Relaxed crystal structures

Na3Sb (Fm-3m), relaxed in r2SCAN+rVV10:
{"group": "Fm-3m", "cell": {"a": 7.427}, "sites": [["Na", "4a", 0, 0, 0], ["Na", "8c", 0.25, 0.25, 0.25], ["Sb", "4b", 0.5, 0.5, 0.5]]}

Li3Sb (Fm-3m), relaxed in r2SCAN+rVV10:
{"group": "Fm-3m", "cell": {"a": 6.523}, "sites": [["Li", "4a", 0, 0, 0], ["Li", "8c", 0.25, 0.25, 0.25], ["Sb", "4b", 0.5, 0.5, 0.5]]}

LiBa2Sb (Fm-3m), relaxed in r2SCAN+rVV10:
{"group": "Fm-3m", "cell": {"a": 8.389}, "sites": [["Li", "4a", 0, 0, 0], ["Ba", "8c", 0.25, 0.25, 0.25], ["Sb", "4b", 0.5, 0.5, 0.5]]}

Ba2SbI (Fm-3m), relaxed in r2SCAN+rVV10:
{"group": "Fm-3m", "cell": {"a": 8.488}, "sites": [["I", "4a", 0, 0, 0], ["Ba", "8c", 0.25, 0.25, 0.25], ["Sb", "4b", 0.5, 0.5, 0.5]]}

Ba2SbBr (Fm-3m), relaxed in r2SCAN+rVV10:
{"group": "Fm-3m", "cell": {"a": 8.303}, "sites": [["Br", "4a", 0, 0, 0], ["Ba", "8c", 0.25, 0.25, 0.25], ["Sb", "4b", 0.5, 0.5, 0.5]]}

Rb3Sb (Fm-3m), relaxed in r2SCAN+rVV10:
{"group": "Fm-3m", "cell": {"a": 8.744}, "sites": [["Rb", "4a", 0, 0, 0], ["Rb", "8c", 0.25, 0.25, 0.25], ["Sb", "4b", 0.5, 0.5, 0.5]]}

Ba2SbCl (Fm-3m), relaxed in r2SCAN+rVV10:
{"group": "Fm-3m", "cell": {"a": 8.2}, "sites": [["Cl", "4a", 0, 0, 0], ["Ba", "8c", 0.25, 0.25, 0.25], ["Sb", "4b", 0.5, 0.5, 0.5]]}

Ba2SbI (Fm-3m), relaxed in r2SCAN:
{"group": "Fm-3m", "cell": {"a": 8.557}, "sites": [["I", "4a", 0, 0, 0], ["Ba", "8c", 0.25, 0.25, 0.25], ["Sb", "4b", 0.5, 0.5, 0.5]]}
